Relaxed point defects in PAs3B4 (I-42m)

Each is one defect in a periodic cell, named by the atoms that it adds and removes. Nearby atoms may have rearranged, and its site needn't be the most stable one. Unless it was free, the lattice is the bulk crystal's, which may come from another functional.

One P vacancy (As30B40P9, charge -1, atomic moments summing to 1 μB), loosely relaxed in r2SCAN:
79
Lattice="4.721 0 9.4371 -9.442 4.721 0 -4.721 -9.442 0" pbc="T T T"
As -11.788 -2.357 0.003
As -2.364 -2.372 0.003
As -7.089 2.388 0.007
B -5.86 -5.876 1.137
B -8.303 -3.589 1.148
B -3.6 -3.606 1.141
B -10.555 -1.12 1.143
B -5.852 -1.136 1.146
B -3.58 1.128 1.141
B -10.566 -5.853 1.155
B -12.918 -3.546 1.182
B -1.213 -1.252 1.219
B -8.297 1.142 1.151
As -4.714 -7.113 2.325
As -2.348 -0.007 2.336
As -11.786 -4.717 2.355
As -7.076 -4.732 2.351
As -2.355 -4.726 2.351
As -9.436 -2.362 2.358
As -4.717 -2.367 2.355
As -7.073 0.001 2.354
As -9.439 2.353 2.356
As -4.709 2.356 2.351
B -8.214 -5.951 3.57
B -3.498 -5.961 3.555
B -10.651 -3.501 3.584
B -5.949 -3.499 3.566
B -1.216 -3.504 3.575
B -8.211 -1.226 3.569
B -3.49 -1.223 3.565
B -5.941 1.228 3.569
B -1.228 1.219 3.552
B -8.213 3.495 3.56
P -7.076 -7.08 4.716
P -2.356 -7.087 4.71
As -9.428 -4.723 4.727
As -4.724 -4.726 4.716
P -7.077 -2.363 4.718
P -2.351 -2.361 4.711
As -9.438 -0.002 4.714
As -4.718 0.004 4.72
As -0.003 -0.001 4.699
P -7.076 2.361 4.711
B -3.512 -8.219 5.849
B -5.952 -5.94 5.87
B -1.219 -5.939 5.857
B -8.212 -3.491 5.875
B -3.492 -3.492 5.862
B -5.947 -1.224 5.869
B -1.223 -1.223 5.864
B -8.213 1.226 5.865
B -3.498 1.235 5.872
B -5.95 3.5 5.869
As -4.723 -7.079 7.071
As -7.095 -4.71 7.104
As -2.359 -4.725 7.072
As -9.444 -2.36 7.071
As -4.715 -2.359 7.074
As 0.006 -2.36 7.075
As -7.079 -0.002 7.079
As -2.355 0.008 7.076
As 2.353 0.005 7.064
As -4.727 2.388 7.102
B -1.218 -8.23 8.173
B -3.592 -5.852 8.29
B 1.135 -5.861 8.29
B -5.85 -3.577 8.289
B -1.133 -3.591 8.285
B -3.58 -1.131 8.285
B 1.138 -1.134 8.288
B -5.854 1.135 8.291
B -1.136 1.141 8.294
B -3.559 3.58 8.282
As -2.349 -7.102 9.418
P -4.717 -4.718 9.433
P -0.004 -4.738 9.431
As -2.355 -2.364 9.433
P -4.703 0.009 9.434
P 0.004 0 9.431

One P vacancy (As30B40P9, charge -2, atomic moments summing to 1.6 μB), relaxed in r2SCAN:
79
Lattice="4.721 0 9.4371 -9.442 4.721 0 -4.721 -9.442 0" pbc="T T T"
As -11.814 -2.371 0.012
As -2.34 -2.352 0.008
B -10.585 -5.85 1.143
B -5.86 -5.869 1.146
B -8.309 -3.588 1.147
B -3.592 -3.598 1.134
B -10.561 -1.123 1.131
B -5.852 -1.133 1.145
B -3.581 1.132 1.143
B -8.301 1.154 1.14
B -3.526 -8.244 1.201
B -1.19 -1.183 1.186
As -4.707 -7.095 2.343
As -11.812 -4.708 2.34
As -2.351 -4.723 2.347
As -0.011 -2.342 2.334
As -7.081 0.006 2.349
As -2.349 -0.009 2.335
As -4.72 2.36 2.344
As -7.079 -4.727 2.352
As -9.444 -2.363 2.354
As -4.715 -2.365 2.352
B -8.217 -5.952 3.568
B -3.495 -5.944 3.568
B -10.659 -3.509 3.578
B -5.947 -3.496 3.57
B -1.21 -3.495 3.566
B -8.215 -1.227 3.567
B -3.497 -1.221 3.567
B -5.947 1.229 3.566
B -1.23 1.225 3.554
B -8.217 3.495 3.555
P -2.352 -7.085 4.714
As -9.432 -4.724 4.728
As -4.708 -4.72 4.716
P -7.082 -2.365 4.722
P -2.352 -2.359 4.709
As -9.44 -0.002 4.715
As -4.723 -0.006 4.713
As 0.002 0.003 4.702
P -7.079 2.366 4.711
P -2.355 2.356 4.712
B -3.497 -8.225 5.86
B -1.21 -5.95 5.867
B -5.939 -5.939 5.858
B -8.212 -3.499 5.884
B -3.492 -3.487 5.87
B -5.954 -1.223 5.873
B -1.221 -1.224 5.863
B -8.213 1.226 5.865
B -3.506 1.222 5.856
B -5.947 3.493 5.874
As -4.716 -7.083 7.074
As -0.011 -7.102 7.096
As -7.088 -4.737 7.092
As -2.358 -4.729 7.077
As -4.724 -2.359 7.082
As 0.009 -2.358 7.077
As -7.084 -0.001 7.087
As -2.354 0.006 7.072
As 2.376 0.008 7.089
As -4.707 2.373 7.086
B -1.184 -8.268 8.247
B -3.531 3.527 8.233
B 1.129 -5.865 8.294
B -3.594 -5.85 8.3
B -5.867 -3.585 8.293
B -1.132 -3.592 8.288
B -3.584 -1.13 8.286
B 1.149 -1.14 8.29
B -5.849 1.14 8.287
B -1.121 1.125 8.297
As -2.344 -7.102 9.419
P -4.727 -4.716 9.432
P -0.002 -4.735 9.435
As -2.357 -2.362 9.434
P -4.705 0.012 9.431
P 0.015 -0.007 9.429
As -2.366 2.378 9.414

One As vacancy (As29B40P10, charge -1, atomic moments summing to 1 μB), loosely relaxed in r2SCAN:
79
Lattice="4.721 0 9.4371 -9.442 4.721 0 -4.721 -9.442 0" pbc="T T T"
P -9.451 -4.728 0
As -11.804 -2.366 0.007
P -9.439 0.008 -0.001
P -9.434 4.717 0.007
B -5.852 -5.854 1.145
B -8.308 -3.584 1.143
B -3.587 -3.584 1.149
B -10.577 -1.133 1.148
B -5.857 -1.131 1.145
B -3.599 1.131 1.14
B -3.591 -8.311 1.166
B -10.59 -5.851 1.156
B -1.138 -1.128 1.158
B -8.312 1.145 1.159
As -4.725 -7.091 2.372
As -11.826 -4.716 2.399
As -7.082 -4.722 2.353
As -2.362 -4.725 2.358
As -9.44 -2.36 2.357
As -4.72 -2.358 2.358
As -0.009 -2.334 2.395
As -7.079 0.006 2.359
As -2.36 0.005 2.364
As -4.727 2.361 2.357
B -1.331 1.322 3.48
B -3.495 -5.953 3.574
B -8.23 -5.939 3.572
B -10.667 -3.483 3.572
B -5.949 -3.497 3.568
B -1.234 -3.499 3.574
B -8.213 -1.225 3.569
B -3.492 -1.232 3.573
B -5.95 1.23 3.578
B -8.176 3.459 3.57
P -2.347 -7.076 4.719
As -9.446 -4.716 4.717
As -4.73 -4.737 4.715
P -7.078 -2.363 4.716
P -2.368 -2.377 4.721
As -9.429 0.007 4.717
As -4.719 -0.003 4.716
P -7.085 2.375 4.729
P -2.365 2.358 4.705
B -3.396 -8.166 5.892
B -5.958 -5.964 5.859
B -1.209 -5.934 5.865
B -8.217 -3.497 5.868
B -3.512 -3.515 5.864
B -1.299 -1.335 5.913
B -5.947 -1.227 5.87
B -8.208 1.232 5.871
B -3.493 1.224 5.859
B -5.942 3.494 5.875
As -4.717 -7.115 7.034
As -2.337 -0.006 7.038
As -7.078 -4.731 7.073
As -2.359 -4.728 7.075
As -9.439 -2.362 7.078
As -4.722 -2.366 7.077
As 0 -2.357 7.061
As -7.079 0 7.079
As 2.359 0.001 7.06
As -4.713 2.358 7.072
B -1.127 -8.318 8.295
B -3.594 -5.874 8.276
B 1.136 -5.857 8.293
B -5.864 -3.592 8.29
B -1.127 -3.592 8.289
B -3.577 -1.128 8.276
B 1.132 -1.132 8.277
B -5.853 1.138 8.29
B -1.134 1.125 8.269
B -3.587 3.583 8.291
As -2.358 -7.091 9.431
P 0.003 -4.724 9.435
As -2.355 -2.36 9.429
As 2.361 -2.357 9.435
P -0.003 -0.002 9.422
As -2.357 2.359 9.433

One As vacancy (As29B40P10, charge -2, atomic moments summing to 0.5 μB), relaxed in r2SCAN:
79
Lattice="4.721 0 9.4371 -9.442 4.721 0 -4.721 -9.442 0" pbc="T T T"
P -9.435 -4.727 0.001
As -11.803 -2.37 0.01
P 0.002 -0.004 0.009
As -7.077 2.358 0
B -5.844 -5.86 1.147
B -8.305 -3.581 1.148
B -3.587 -3.588 1.145
B -5.855 -1.132 1.145
B -3.589 -8.321 1.17
B -10.579 -5.843 1.156
B -10.584 -1.131 1.154
B -1.13 -1.136 1.165
B -8.325 1.137 1.151
B -3.589 1.122 1.151
As -4.727 -7.101 2.38
As -11.83 -4.741 2.4
As -7.082 -4.729 2.356
As -2.362 -4.719 2.366
As -9.445 -2.361 2.361
As -4.717 -2.363 2.358
As 0.017 -2.338 2.396
As -7.081 0.004 2.356
As -2.342 0 2.384
As -4.72 2.358 2.361
B -1.321 1.321 3.512
B -8.157 3.425 3.547
B -3.499 -5.953 3.571
B -8.231 -5.937 3.585
B -10.686 -3.488 3.572
B -5.95 -3.501 3.569
B -1.224 -3.491 3.571
B -8.215 -1.227 3.57
B -3.483 -1.242 3.575
B -5.941 1.218 3.586
P -2.373 -7.086 4.723
As -9.457 -4.709 4.718
As -4.729 -4.738 4.719
P -7.08 -2.364 4.716
P -2.341 -2.357 4.724
As -9.428 0.009 4.717
As -4.706 -0.011 4.713
P -7.084 2.368 4.701
P -2.367 2.36 4.718
B -3.498 -3.505 5.847
B -3.438 -8.144 5.9
B -5.961 -5.956 5.87
B -1.219 -5.94 5.85
B -8.22 -3.494 5.871
B -1.285 -1.286 5.893
B -5.944 -1.229 5.867
B -8.206 1.241 5.863
B -3.498 1.223 5.867
B -5.957 3.494 5.865
As -4.716 -7.106 7.046
As -0.01 -2.333 7.036
As -2.333 -0.013 7.038
As 2.332 0.01 7.041
As -0.008 -7.083 7.076
As -7.081 -4.725 7.08
As -2.359 -4.726 7.068
As -4.711 -2.365 7.071
As -7.082 0.002 7.073
As -4.726 2.359 7.072
B -1.138 -8.328 8.288
B -3.596 -5.86 8.282
B 1.134 -5.859 8.292
B -5.853 -3.589 8.292
B -1.118 -3.585 8.274
B -3.582 -1.122 8.279
B 1.129 -1.133 8.272
B -5.856 1.131 8.292
B -1.139 1.13 8.276
B -3.592 3.582 8.294
As -2.36 -7.091 9.434
P -0.002 -4.722 9.43
As -2.353 -2.359 9.425
As 2.363 -2.353 9.435
P -4.716 -0.004 9.436
P 0 -0.001 9.421

One B vacancy (As30B39P10, charge -3), relaxed in r2SCAN:
79
Lattice="4.721 0 9.4371 -9.442 4.721 0 -4.721 -9.442 0" pbc="T T T"
As -7.061 -7.093 0.003
P -4.722 -4.751 0.007
P -9.443 -4.717 0.004
As -7.082 -2.362 0.002
As -2.37 -2.371 0.008
P -9.433 0.015 0.007
As -11.837 -2.416 0.084
B -3.6 -3.606 1.145
B -10.572 -1.12 1.122
B -5.856 -1.133 1.15
B -1.13 -1.134 1.118
B -8.297 1.155 1.141
B -5.853 -5.867 1.186
B -10.578 -5.836 1.175
B -8.321 -3.577 1.159
B -3.58 1.126 1.152
As -4.661 -7.141 2.316
As -11.868 -4.641 2.288
As -4.719 2.362 2.345
As -7.085 -4.723 2.353
As -2.362 -4.734 2.354
As -9.46 -2.352 2.358
As -4.72 -2.37 2.354
As -7.082 0.006 2.354
As -2.34 0.003 2.353
As -9.432 2.379 2.352
B -8.222 -5.948 3.573
B -3.524 -5.95 3.573
B -10.675 -3.519 3.568
B -5.951 -3.499 3.576
B -1.223 -3.492 3.555
B -8.216 -1.231 3.569
B -3.491 -1.23 3.559
B -5.946 1.23 3.567
B -1.232 1.261 3.567
B -8.182 3.51 3.555
P -2.36 -7.082 4.706
As -9.441 -4.712 4.717
As -4.709 -4.719 4.723
P -7.079 -2.364 4.722
P -2.35 -2.361 4.711
As -9.44 -0.001 4.716
As -4.721 -0.009 4.71
As 0 0.009 4.692
P -7.089 2.366 4.706
P -2.364 2.356 4.718
B -3.509 -8.216 5.851
B -1.223 -5.958 5.872
B -5.955 -5.938 5.872
B -8.21 -3.501 5.88
B -3.489 -3.477 5.874
B -5.948 -1.227 5.876
B -1.219 -1.219 5.862
B -8.202 1.224 5.865
B -3.512 1.221 5.859
B -5.953 3.493 5.86
As -4.718 -7.077 7.073
As -7.078 -4.719 7.097
As -2.355 -4.724 7.079
As -9.436 -2.371 7.094
As -4.718 -2.363 7.087
As 0.002 -2.367 7.072
As -7.093 -0.014 7.092
As -2.36 0.003 7.073
As 2.347 0.004 7.06
As -4.725 2.349 7.063
B -1.139 -8.35 8.282
B -3.582 -5.857 8.302
B 1.163 -5.88 8.313
B -5.856 -3.565 8.306
B -1.129 -3.597 8.298
B -3.589 -1.125 8.294
B 1.131 -1.138 8.286
B -5.861 1.133 8.289
B -1.138 1.141 8.292
B -3.622 3.58 8.276
P -9.431 -4.724 9.429
P 0.004 0 9.433
As -2.352 2.386 9.435

One B vacancy (As30B39P10, charge -2, atomic moments summing to 0.6 μB), relaxed in r2SCAN:
79
Lattice="4.721 0 9.4371 -9.442 4.721 0 -4.721 -9.442 0" pbc="T T T"
P -9.45 -4.708 0.007
As -7.081 -2.362 0
As -2.376 -2.376 0.001
P -9.426 0.015 0.001
P -0.048 0.02 0.003
As -7.076 2.395 0.007
As -11.836 -2.384 0.081
B -5.843 -5.888 1.148
B -3.599 -3.605 1.145
B -10.554 -1.117 1.12
B -5.856 -1.132 1.149
B -1.149 -1.141 1.123
B -8.294 1.156 1.142
B -10.593 -5.816 1.176
B -8.307 -3.586 1.155
B -3.592 1.136 1.151
As -4.686 -7.152 2.322
As -2.349 -4.731 2.347
As -11.87 -4.628 2.34
As -7.071 -4.739 2.352
As -9.446 -2.359 2.36
As -4.721 -2.37 2.353
As -7.079 0.005 2.355
As -2.363 -0.008 2.351
As -9.433 2.376 2.352
As -4.731 2.374 2.351
B -3.487 -5.976 3.548
B -8.216 -5.951 3.571
B -10.654 -3.519 3.584
B -5.946 -3.506 3.569
B -1.219 -3.492 3.56
B -8.211 -1.23 3.57
B -3.499 -1.231 3.568
B -5.944 1.229 3.57
B -1.228 1.225 3.56
B -8.182 3.5 3.567
P -2.349 -7.09 4.715
As -9.427 -4.715 4.726
As -4.714 -4.738 4.705
P -7.076 -2.366 4.72
P -2.353 -2.365 4.712
As -9.438 -0.002 4.718
As -4.721 -0.005 4.719
As -0.001 -0.01 4.701
P -7.082 2.36 4.713
P -2.359 2.358 4.713
B -3.512 -8.22 5.849
B -1.221 -5.954 5.875
B -5.953 -5.943 5.868
B -8.206 -3.498 5.882
B -3.489 -3.497 5.86
B -5.946 -1.228 5.874
B -1.224 -1.224 5.869
B -8.201 1.225 5.866
B -3.499 1.228 5.864
B -5.945 3.495 5.863
As -4.722 -7.079 7.072
As -7.075 -4.709 7.102
As -2.36 -4.726 7.078
As -9.434 -2.366 7.092
As -4.722 -2.371 7.08
As 0.002 -2.371 7.072
As -7.087 -0.009 7.084
As -2.359 0.003 7.076
As 2.341 -0.001 7.053
As -4.718 2.371 7.081
B -1.159 -8.338 8.267
B -3.596 -5.852 8.296
B 1.165 -5.867 8.3
B -5.857 -3.559 8.309
B -1.134 -3.594 8.294
B -3.586 -1.13 8.287
B 1.129 -1.137 8.284
B -5.854 1.137 8.285
B -1.141 1.146 8.294
B -3.607 3.612 8.304
As -2.363 -7.091 9.424
P 0.002 -4.744 9.431
P -0.001 0.002 9.432

One interstitial P atom (As30B40P11, charge +1), loosely relaxed in r2SCAN:
81
Lattice="4.721 0 9.4371 -9.442 4.721 0 -4.721 -9.442 0" pbc="T T T"
As -7.121 -7.121 0.003
P -9.428 -4.733 0.012
P -14.042 -4.568 0.019
As -7.026 -2.435 0.013
As -11.733 -2.343 0.016
P -4.845 0.107 0.018
As -7.106 2.405 0.02
P -2.13 -3.438 0.331
B -5.861 -1.15 1.145
B -8.285 1.121 1.141
B -5.916 -5.952 1.162
B -10.574 -5.845 1.167
B -3.745 -3.84 1.167
B -8.283 -3.622 1.164
B -12.933 -3.508 1.181
B -10.498 -1.176 1.173
B -0.971 -0.834 1.249
B -3.632 1.147 1.171
As -4.682 -2.383 2.325
As -0.009 -2.351 2.329
As -4.716 -7.097 2.384
As -7.074 -4.761 2.367
As -2.32 -4.806 2.449
As -11.778 -4.715 2.379
As -9.403 -2.407 2.39
As -7.07 -0.012 2.372
As -2.369 0.08 2.431
As -4.731 2.372 2.385
B -5.926 -3.52 3.546
B -8.214 -5.962 3.6
B -3.516 -5.996 3.622
B -10.648 -3.519 3.606
B -1.215 -3.483 3.584
B -8.196 -1.242 3.586
B -3.463 -1.245 3.566
B -5.941 1.211 3.585
B -1.221 1.252 3.636
B -8.204 3.483 3.571
P -2.341 -7.095 4.732
As -4.711 -4.728 4.726
P -7.055 -2.398 4.702
P -2.343 -2.367 4.732
As -9.417 0.002 4.731
As -4.711 -0.018 4.721
As 0.009 -0.019 4.73
P -7.074 2.345 4.727
As -9.427 -4.749 4.751
P -2.361 2.371 4.765
B -5.921 -1.284 5.848
B -3.521 -8.183 5.855
B -5.953 -5.928 5.89
B -1.213 -5.946 5.87
B -8.201 -3.513 5.871
B -3.48 -3.514 5.866
B -1.208 -1.24 5.89
B -8.184 1.222 5.898
B -3.501 1.211 5.9
B -5.957 3.463 5.896
As -7.068 -0.089 7.042
As 2.372 0.053 7.026
As -4.737 -7.066 7.084
As -7.077 -4.719 7.1
As -2.353 -4.742 7.077
As -9.424 -2.369 7.056
As -4.687 -2.396 7.079
As 0.014 -2.388 7.117
As -2.347 -0.014 7.092
As -4.746 2.333 7.147
B 0.919 -0.922 8.237
B -1.116 -8.278 8.291
B -3.588 -5.865 8.296
B 1.147 -5.914 8.291
B -1.116 -3.653 8.311
B -5.832 -3.597 8.304
B -3.481 -1.242 8.292
B -5.734 0.843 8.266
B -1.21 1.206 8.299
B -3.599 3.621 8.328
As 2.454 -1.448 9.303
P -0.081 -4.883 9.425
P -4.563 -0.143 9.433

One interstitial P atom (As30B40P11, charge -1), loosely relaxed in r2SCAN:
81
Lattice="4.721 0 9.4371 -9.442 4.721 0 -4.721 -9.442 0" pbc="T T T"
As -7.122 -7.134 0.015
P -4.812 -4.833 0.002
P -9.428 -4.734 0.01
P -14.039 -4.647 -0.001
As -7.047 -2.424 0.002
As -11.736 -2.341 0.006
As -7.086 2.397 0.016
P -1.322 -2.711 0.311
As -3.287 -2.073 0.314
B -10.525 -1.115 1.126
B -3.618 1.083 1.129
B -10.557 -5.86 1.169
B -5.919 -5.937 1.159
B -3.907 -3.737 1.249
B -8.303 -3.605 1.164
B -12.941 -3.537 1.154
B -5.897 -1.157 1.166
B -0.803 -1.077 1.191
B -8.252 1.128 1.176
As -2.352 -4.666 2.288
As -2.331 -0.093 2.277
As -4.697 -7.098 2.351
As -7.103 -4.754 2.383
As -11.757 -4.713 2.386
As -9.426 -2.356 2.369
As -7.068 -0.014 2.389
As -4.708 2.325 2.368
As -4.867 -2.414 2.471
As -9.288 2.38 2.476
B -3.47 -5.938 3.548
B -3.517 -1.275 3.548
B -1.201 1.183 3.534
B -8.217 -5.984 3.586
B -10.641 -3.492 3.592
B -1.208 -3.474 3.567
B -8.218 -1.23 3.599
B -5.927 1.208 3.596
B -6.043 -3.526 3.669
B -8.109 3.505 3.667
P -2.352 -7.085 4.722
As -9.429 -4.735 4.749
As -4.715 -4.737 4.712
As 0.004 -4.723 4.733
P -2.376 -2.373 4.691
As -4.696 -0.018 4.719
As 0.026 -0.015 4.726
P -2.311 2.325 4.686
P -7.116 -2.365 4.784
P -7.02 2.35 4.774
B -1.254 -1.242 5.818
B -3.436 1.212 5.825
B -3.478 -8.23 5.892
B -5.925 -5.965 5.856
B -1.224 -5.956 5.882
B -8.232 -3.501 5.916
B -3.499 -3.512 5.852
B -5.947 -1.219 5.904
B -8.195 1.227 5.892
B -5.911 3.469 5.921
As -0.066 -2.386 7.012
As -4.601 2.364 7.033
As -4.72 -7.092 7.085
As -0.006 -7.092 7.107
As -7.036 -4.724 7.071
As -2.379 -4.745 7.071
As -4.693 -2.375 7.077
As -7.047 0.037 7.14
As -2.342 -0.016 7.058
As 2.364 -0.044 7.124
B 0.892 -1.045 8.16
B -5.584 1.054 8.201
B -1.133 -8.324 8.331
B -3.593 -5.876 8.299
B 1.149 -5.865 8.324
B -5.824 -3.591 8.292
B -1.141 -3.647 8.279
B -3.494 -1.219 8.283
B -1.208 1.187 8.288
B -3.536 3.62 8.287
P -4.571 -0.086 9.413
P -0.12 0.055 9.408

One interstitial P atom (As30B40P11, charge -3), loosely relaxed in r2SCAN:
81
Lattice="4.721 0 9.4371 -9.442 4.721 0 -4.721 -9.442 0" pbc="T T T"
As -7.11 -7.061 0.024
P -9.467 -4.711 0.018
P -4.674 -4.743 0.015
As -11.759 -2.343 0.03
P -0.055 0.029 0.05
P -4.813 0.078 0.013
As -2.566 -2.11 0.117
P -10.16 1.161 0.624
B -8.27 0.803 0.818
B -8.319 -3.575 1.146
B -10.488 -1.029 1.071
B -3.602 -8.283 1.162
B -10.638 -5.843 1.158
B -5.86 -5.847 1.16
B -3.652 -3.543 1.202
B -5.881 -1.137 1.154
B -3.67 1.203 1.179
B -1.251 -0.943 1.27
As -7.155 -0.007 2.326
As -4.73 -7.073 2.372
As -11.821 -4.693 2.382
As -7.104 -4.716 2.367
As -2.396 -4.711 2.409
As -4.766 -2.356 2.391
As -9.452 -2.32 2.355
As -2.445 0.123 2.432
As -4.785 2.402 2.378
As -0.089 -2.127 2.53
B -8.249 -5.931 3.598
B -3.547 -5.949 3.603
B -10.685 -3.463 3.583
B -6 -3.492 3.597
B -1.252 -3.443 3.628
B -8.243 -1.212 3.595
B -3.533 -1.205 3.587
B -6.017 1.244 3.559
B -1.249 1.291 3.619
B 1.238 -1.113 3.676
P -2.376 -7.057 4.734
As -4.765 -4.756 4.709
P -7.114 -2.368 4.735
P -2.381 -2.352 4.718
As -4.764 0.005 4.716
P -7.091 -7.049 4.752
As -9.469 -4.714 4.759
As 0.002 -4.682 4.752
As 0.025 0.073 4.755
P -7.098 2.387 4.751
B -3.507 -3.563 5.795
B -1.175 -1.227 5.811
B -3.499 -8.15 5.919
B -5.997 -5.916 5.921
B -1.227 -5.942 5.876
B -8.246 -3.487 5.906
B -5.96 -1.257 5.861
B -8.172 1.237 5.927
B -3.489 1.221 5.851
B -5.968 3.462 5.934
As -4.7 -2.478 6.977
As -2.28 -0.028 6.996
As -0.012 -7.069 7.112
As -4.736 -7.041 7.112
As -7.127 -4.716 7.136
As -2.357 -4.732 7.072
As 0.019 -2.342 7.09
As -7.019 -0.034 7.135
As 2.323 0.016 7.117
As -4.703 2.296 7.115
B -3.268 -1.493 7.987
B -5.468 0.726 8.199
B -1.165 -8.291 8.321
B 1.167 -5.876 8.329
B -3.603 -5.825 8.321
B -1.049 -3.665 8.279
B -5.858 -3.579 8.304
B 0.994 -1.003 8.319
B -1.192 1.188 8.287
B -3.663 3.586 8.351
P -4.329 -0.534 9.086
As -2.24 -2.485 9.401
As -2.431 2.346 9.431

One interstitial P atom (As30B40P11, charge +2, atomic moments summing to 0.5 μB), loosely relaxed in r2SCAN:
81
Lattice="4.721 0 9.4371 -9.442 4.721 0 -4.721 -9.442 0" pbc="T T T"
As -7.102 -7.11 0.005
P -4.913 -4.776 0.045
P -14.114 -4.675 0.007
P -9.422 -4.728 0.011
As -11.752 -2.408 0.035
As -7.075 -2.371 0.021
As -2.338 -2.044 0.044
P -9.333 -0.033 0.045
P -4.747 0.036 0.016
As -7.069 2.381 0.017
B -3.564 -8.297 1.181
B -5.927 -5.922 1.206
B -10.566 -5.843 1.164
B -8.3 -3.596 1.166
B -3.614 -3.64 1.236
B -10.541 -1.137 1.179
B -5.855 -1.13 1.153
B -1.049 -1.034 1.216
B -8.264 1.148 1.178
B -3.596 1.135 1.168
As -4.712 -7.09 2.389
As -11.782 -4.715 2.378
As -7.098 -4.735 2.386
As -2.332 -4.749 2.446
As -9.42 -2.379 2.384
As -4.726 -2.333 2.387
As -7.059 0.001 2.382
As -2.349 0.037 2.392
As -9.42 2.363 2.375
As -4.716 2.369 2.372
B -8.221 -5.955 3.602
B -3.5 -5.961 3.612
B -10.658 -3.497 3.597
B -5.943 -3.53 3.569
B -1.214 -3.478 3.592
B -8.199 -1.234 3.578
B -3.45 -1.22 3.58
B -5.928 1.23 3.581
B -1.215 1.235 3.612
B -8.207 3.508 3.578
P -7.073 -7.074 4.746
P -2.348 -7.087 4.736
As -9.432 -4.721 4.741
As -4.715 -4.727 4.734
P -7.066 -2.4 4.691
P -2.339 -2.359 4.74
As -9.436 -0.004 4.709
As -4.673 0.011 4.697
As 0.015 -0.003 4.74
P -7.064 2.382 4.705
B -5.869 -1.296 5.786
B -8.227 1.258 5.819
B -3.499 -8.2 5.878
B -5.942 -5.942 5.887
B -1.217 -5.936 5.873
B -8.191 -3.498 5.879
B -3.485 -3.499 5.872
B -1.208 -1.228 5.894
B -3.484 1.216 5.887
B -5.954 3.505 5.883
As -7.045 -0.042 6.819
As -4.721 -7.076 7.089
As -7.065 -4.722 7.091
As -2.367 -4.732 7.076
As -9.438 -2.362 7.063
As -4.694 -2.375 7.087
As 0.022 -2.376 7.11
As -2.342 -0.002 7.096
As 2.37 0.034 7.069
As -4.708 2.387 7.079
B -1.123 -8.298 8.304
B -3.582 -5.863 8.299
B 1.144 -5.89 8.337
B -5.832 -3.606 8.296
B -1.169 -3.592 8.297
B -3.548 -1.153 8.297
B 1.097 -1.048 8.277
B -5.744 1.085 8.317
B -1.147 1.158 8.302
B -3.575 3.601 8.313
P 2.039 -4.27 9.075

One interstitial As atom (As31B40P10, charge +1), loosely relaxed in r2SCAN:
81
Lattice="4.721 0 9.4371 -9.442 4.721 0 -4.721 -9.442 0" pbc="T T T"
P -14.139 -4.723 0.015
P -4.72 -4.726 0.005
As -11.804 -2.365 0.016
As -2.368 -2.352 0.01
P -9.476 -0.001 0.036
B -10.499 -5.9 1.055
B -8.298 -3.592 1.13
B -5.861 -1.143 1.133
B -3.603 1.134 1.115
B -5.855 -5.86 1.166
B -13.019 -3.611 1.168
B -3.596 -3.584 1.153
B -10.598 -1.136 1.174
B -1.115 -1.117 1.171
B -8.305 1.126 1.159
As -11.66 -4.738 2.231
As -4.749 -2.381 2.347
As -9.41 -2.344 2.342
As -2.42 -0.023 2.323
As -4.711 2.348 2.339
As -4.722 -7.109 2.409
As -7.096 -4.717 2.355
As -2.371 -4.718 2.366
As -7.058 -0.011 2.351
As -9.423 2.362 2.385
B -1.518 1.406 3.506
B -7.911 3.271 3.453
B -8.321 -5.857 3.555
B -3.498 -5.925 3.603
B -5.97 -3.502 3.571
B -1.222 -3.511 3.591
B -10.641 -3.439 3.557
B -3.514 -1.287 3.564
B -8.19 -1.219 3.564
B -5.859 1.143 3.564
As 1.043 0.172 4.399
P -7.261 -6.96 4.709
P -2.224 -6.927 4.726
As -4.782 -4.756 4.719
As -9.473 -4.66 4.723
P -2.478 -2.503 4.709
P -7.081 -2.361 4.719
As -4.694 -0.062 4.724
As -9.369 0.041 4.706
P -6.922 2.26 4.722
As -1.027 0.132 4.984
B -6.009 -5.957 5.849
B -3.225 -8.044 5.937
B -1.121 -5.846 5.868
B -3.583 -3.58 5.876
B -8.217 -3.48 5.874
B -5.955 -1.237 5.878
B -8.165 1.245 5.851
B -3.556 1.229 5.883
B -5.91 3.499 5.876
B -1.505 -1.461 5.979
As -4.736 -7.114 7.027
As 0.007 -2.359 7.046
As -7.095 -4.726 7.083
As -2.348 -4.725 7.061
As -4.757 -2.39 7.088
As -9.417 -2.339 7.084
As -7.075 0.002 7.092
As 2.427 0.001 7.119
As -4.735 2.363 7.108
As -2.488 -0.029 7.183
B -1.089 -8.3 8.315
B -3.564 -5.869 8.254
B 1.141 -5.853 8.305
B -5.871 -3.609 8.297
B -1.129 -3.588 8.284
B 1.125 -1.114 8.272
B -5.87 1.138 8.314
B -1.149 1.096 8.27
B -3.584 3.58 8.298
B -3.677 -1.177 8.356
As -2.346 -7.089 9.431
P -4.673 -4.734 9.385
As -2.36 -2.367 9.43
P -0.011 -0.008 9.419
As -2.353 2.345 9.415
